Relaxed crystal structures

MnScO3 (P21/c), relaxed in r2SCAN:
{"group": "P2_1/c", "cell": {"a": 5.033, "b": 5.361, "c": 8.92, "beta": 119.79}, "sites": [["Mn", "2a", 0, 0, 0], ["Mn", "2d", 0.5, 0, 0.5], ["Sc", "4e", 0.2042, 0.0749, 0.7313], ["O", "4e", 0.1303, 0.1904, 0.4471], ["O", "4e", 0.1974, 0.6804, 0.4028], ["O", "4e", 0.4253, 0.0741, 0.2741]]}

CeSc3(BO3)4 (R32), relaxed in r2SCAN:
{"group": "R32", "cell": {"a": 9.817, "c": 7.958}, "sites": [["Ce", "3a", 0, 0, 0], ["Sc", "9d", 0.4515, 0, 0], ["B", "3b", 0, 0, 0.5], ["B", "9e", 0.5503, 0, 0.5], ["O", "9e", 0.1404, 0, 0.5], ["O", "9e", 0.41, 0, 0.5], ["O", "18f", 0.0206, 0.8082, 0.1811]]}

LuFe2ScO6 (P3), relaxed in r2SCAN:
{"group": "P3", "cell": {"a": 5.858, "c": 11.592}, "sites": [["Lu", "1a", 0, 0, 0.0013], ["Lu", "1a", 0, 0, 0.5006], ["Lu", "1b", "1/3", "2/3", 0.0001], ["Fe", "3d", 0.3362, 0.0006, 0.7312], ["Fe", "3d", 0.3361, 0.3347, 0.234], ["Sc", "1b", "1/3", "2/3", 0.4975], ["Sc", "1c", "2/3", "1/3", 0.4588], ["Sc", "1c", "2/3", "1/3", 0.9574], ["O", "1a", 0, 0, 0.2151], ["O", "1a", 0, 0, 0.709], ["O", "1b", "1/3", "2/3", 0.2118], ["O", "1b", "1/3", "2/3", 0.7158], ["O", "1c", "2/3", "1/3", 0.2619], ["O", "1c", "2/3", "1/3", 0.7559], ["O", "3d", 0.0173, 0.3316, 0.8968], ["O", "3d", 0.0279, 0.6864, 0.399], ["O", "3d", 0.3719, 0.0247, 0.5641], ["O", "3d", 0.3722, 0.3333, 0.0673]]}

LiScVO4 (Imma), relaxed in r2SCAN:
{"group": "Imma", "cell": {"a": 5.864, "b": 6.241, "c": 8.397}, "sites": [["Li", "4e", 0, 0.25, 0.62], ["Sc", "4a", 0, 0, 0], ["V", "4c", 0.25, 0.25, 0.25], ["O", "8h", 0, 0.0344, 0.2455], ["O", "8i", 0.2362, 0.25, 0.0267]]}
